Relaxed point defects in TeSb2Ba4 (Pnma)

Each is one defect in a periodic cell, named by the atoms that it adds and removes. Nearby atoms may have rearranged, and its site needn't be the most stable one. Unless it was free, the lattice is the bulk crystal's, which may come from another functional.

One Te vacancy (Ba48Sb24Te11), relaxed in r2SCAN+rVV10:
83
Lattice="14.0282 0 0 14.0282 15.2974 0 14.0282 0 17.3769" pbc="T T T"
Ba 9.194 1.275 0.147
Ba 9.204 6.38 0.152
Ba 23.233 11.468 0.152
Ba 13.131 1.275 1.546
Ba 13.138 6.376 1.564
Ba 13.138 11.471 1.564
Sb 15.578 3.822 1.776
Sb 15.589 8.924 1.768
Sb 15.578 14.025 1.776
Sb 6.17 1.275 1.907
Sb 20.207 6.374 1.916
Sb 20.207 11.474 1.916
Te 10.733 3.822 2.614
Te 10.732 8.924 2.613
Te 24.761 14.025 2.614
Ba 17.277 1.275 3.491
Ba 17.279 6.373 3.488
Ba 17.279 11.474 3.488
Ba 7.294 3.819 3.693
Ba 21.317 8.924 3.696
Ba 21.322 14.028 3.693
Ba 14.333 3.822 5.007
Ba 14.335 8.924 4.993
Ba 28.361 14.025 5.007
Ba 10.285 1.275 5.215
Ba 10.276 6.377 5.199
Ba 24.304 11.47 5.199
Te 17.772 3.825 6.073
Te 17.769 8.924 6.073
Te 17.772 14.022 6.073
Sb 13.218 1.275 6.79
Sb 13.217 6.385 6.769
Sb 27.245 11.462 6.769
Sb 22.622 3.824 6.923
Sb 22.614 8.924 6.915
Sb 22.622 14.023 6.923
Ba 20.178 1.275 7.139
Ba 20.173 6.373 7.13
Ba 20.173 11.474 7.13
Ba 16.251 1.275 8.547
Ba 16.242 6.387 8.55
Ba 30.27 11.46 8.55
Ba 11.87 3.872 8.794
Ba 25.858 8.924 8.82
Ba 25.898 13.975 8.794
Ba 21.915 3.847 10.265
Ba 21.931 8.924 10.259
Ba 21.915 14 10.265
Sb 19.497 1.275 10.477
Sb 19.483 6.382 10.47
Sb 19.483 11.465 10.47
Sb 14.878 3.832 10.57
Sb 28.877 8.924 10.594
Sb 28.907 14.015 10.57
Te 24.334 6.377 11.296
Te 24.334 11.47 11.296
Ba 17.794 3.829 12.171
Ba 31.805 8.924 12.179
Ba 31.822 14.018 12.171
Ba 13.837 1.275 12.391
Ba 27.761 6.364 12.368
Ba 27.761 11.483 12.368
Ba 20.713 1.275 13.748
Ba 20.736 6.376 13.713
Ba 34.765 11.471 13.713
Ba 24.764 3.841 13.916
Ba 24.787 8.924 13.891
Ba 24.764 14.006 13.916
Te 17.255 1.275 14.748
Te 31.329 6.374 14.767
Te 31.329 11.473 14.767
Sb 21.84 3.837 15.516
Sb 21.861 8.924 15.486
Sb 35.869 14.01 15.516
Sb 26.467 1.275 15.569
Sb 26.479 6.375 15.6
Sb 26.479 11.472 15.6
Ba 28.921 3.831 15.816
Ba 28.927 8.924 15.808
Ba 28.921 14.016 15.816
Ba 18.819 3.832 17.259
Ba 32.862 8.924 17.252
Ba 32.848 14.015 17.259
